Relaxed surfaces of ISnSeSbTe (P321)

Miller indices refer to the conventional cell with roughly a = 11.2 Å, c = 21.6 Å. A slab's termination, or an adsorbate's site, needn't be the most stable one. Unless it was free, the lattice is the bulk crystal's, which may come from another functional.

A (0001) slab (14 I, 14 Sb, 14 Se, 14 Sn and 14 Te atoms), relaxed in r2SCAN+rVV10:
70
Lattice="11.253 0 0 -5.6265 9.7454 0 0 0 32.2326" pbc="T T F"
I 0.796 2.322 7.143
I -4.014 7.896 7.143
I 3.218 9.274 7.143
I 4.83 0.933 7.156
I 8.03 3.716 7.156
I 4.02 5.096 7.156
I 0 6.497 7.162
Sn 2.415 0.456 9.148
Sn 9.651 1.863 9.148
Sn 5.627 3.248 9.144
Sn 4.814 7.426 9.148
Sn 1.598 4.635 9.159
Sn -2.412 6.044 9.159
Sn 0.813 8.812 9.159
Se 0 0 10.828
Se 7.242 1.396 10.841
Se 3.215 2.776 10.841
Se -0.822 4.18 10.813
Se 6.423 5.574 10.841
Se 2.417 6.944 10.813
Se -1.596 8.367 10.813
Sb 4.831 0.937 12.646
Sb 0.801 2.327 12.626
Sb 8.026 3.715 12.646
Sb 4.023 5.093 12.646
Sb -4.012 7.888 12.626
Sb 3.211 9.276 12.626
Sb 0 6.497 12.666
Te 2.403 0.497 14.303
Te 9.621 1.833 14.303
Te 1.59 4.645 14.344
Te -2.399 6.046 14.344
Te 4.855 7.416 14.303
Te 0.809 8.8 14.344
Te 5.627 3.248 14.355
Te 6.435 0.945 17.889
Te -0.771 2.33 17.929
Te 3.227 3.7 17.889
Te 7.217 5.101 17.889
Te 0 6.497 17.878
Te 3.994 7.913 17.929
Te -3.223 9.248 17.929
Sb 8.837 0.469 19.607
Sb 1.614 1.857 19.607
Sb 5.627 3.248 19.567
Sb -1.604 4.652 19.587
Sb 2.4 6.03 19.587
Sb 6.428 7.419 19.607
Sb -0.796 8.808 19.587
Se 0 0 21.405
Se 4.031 1.379 21.419
Se 8.044 2.802 21.419
Se 0.797 4.172 21.392
Se 4.805 5.565 21.419
Se -2.412 6.97 21.392
Se 1.615 8.349 21.392
Sn 6.44 0.933 23.073
Sn -0.813 2.319 23.085
Sn 3.215 3.702 23.073
Sn 7.225 5.11 23.073
Sn 0 6.497 23.089
Sn 4.024 7.882 23.085
Sn -3.212 9.29 23.085
I 8.845 0.472 25.089
I 1.613 1.85 25.089
I 5.627 3.248 25.071
I -1.607 4.65 25.077
I 2.403 6.029 25.077
I 6.422 7.424 25.089
I -0.797 8.812 25.077

A (0001) slab (14 I, 14 Sb, 14 Se, 14 Sn and 14 Te atoms), relaxed in r2SCAN+rVV10:
70
Lattice="11.253 0 0 -5.6265 9.7454 0 0 0 32.3256" pbc="T T F"
Te 6.425 0.926 7.167
Te -0.804 2.319 7.163
Te 3.216 3.718 7.167
Te 7.239 5.101 7.167
Te 0 6.497 7.17
Te 4.02 7.89 7.163
Te -3.216 9.282 7.163
Sb 8.839 0.459 8.845
Sb 1.604 1.861 8.845
Sb 5.627 3.248 8.837
Sb 6.436 7.425 8.845
Sb -1.602 4.639 8.853
Sb 2.41 6.039 8.853
Sb -0.808 8.813 8.853
Se 0 0 10.661
Se 4.01 1.398 10.668
Se 8.037 2.773 10.668
Se 0.819 4.183 10.654
Se 4.833 5.574 10.668
Se -2.413 6.944 10.654
Se 1.594 8.363 10.654
Sn 6.422 0.934 12.342
Sn -0.803 2.327 12.317
Sn 3.224 3.716 12.342
Sn 7.233 5.095 12.342
Sn 4.012 7.886 12.317
Sn -3.209 9.277 12.317
Sn 0 6.497 12.365
I 8.85 0.506 14.306
I 1.639 1.828 14.306
I 6.39 7.412 14.306
I 5.627 3.248 14.369
I -1.583 4.644 14.356
I 2.396 6.052 14.356
I -0.813 8.794 14.356
I 4.814 0.951 17.97
I 0.764 2.334 18.019
I 8.022 3.693 17.97
I 4.043 5.101 17.97
I 0 6.497 17.957
I -3.987 7.917 18.019
I 3.224 9.24 18.019
Sn 2.417 0.468 20.009
Sn 9.639 1.859 20.009
Sn 5.627 3.248 19.96
Sn 1.606 4.651 19.983
Sn -2.402 6.029 19.983
Sn 4.824 7.418 20.009
Sn 0.796 8.811 19.983
Se 0 0 21.664
Se 7.221 1.382 21.671
Se 3.213 2.801 21.671
Se -0.794 4.172 21.657
Se 6.446 5.562 21.671
Se 2.411 6.972 21.657
Se -1.617 8.347 21.657
Sb 4.819 0.933 23.473
Sb 0.81 2.32 23.48
Sb 8.036 3.707 23.473
Sb 4.025 5.106 23.473
Sb 0 6.497 23.489
Sb -4.022 7.884 23.48
Sb 3.212 9.287 23.48
Te 2.41 0.464 25.162
Te 9.646 1.856 25.162
Te 5.627 3.248 25.155
Te 1.612 4.645 25.159
Te -2.41 6.027 25.159
Te 4.823 7.426 25.162
Te 0.798 8.819 25.159
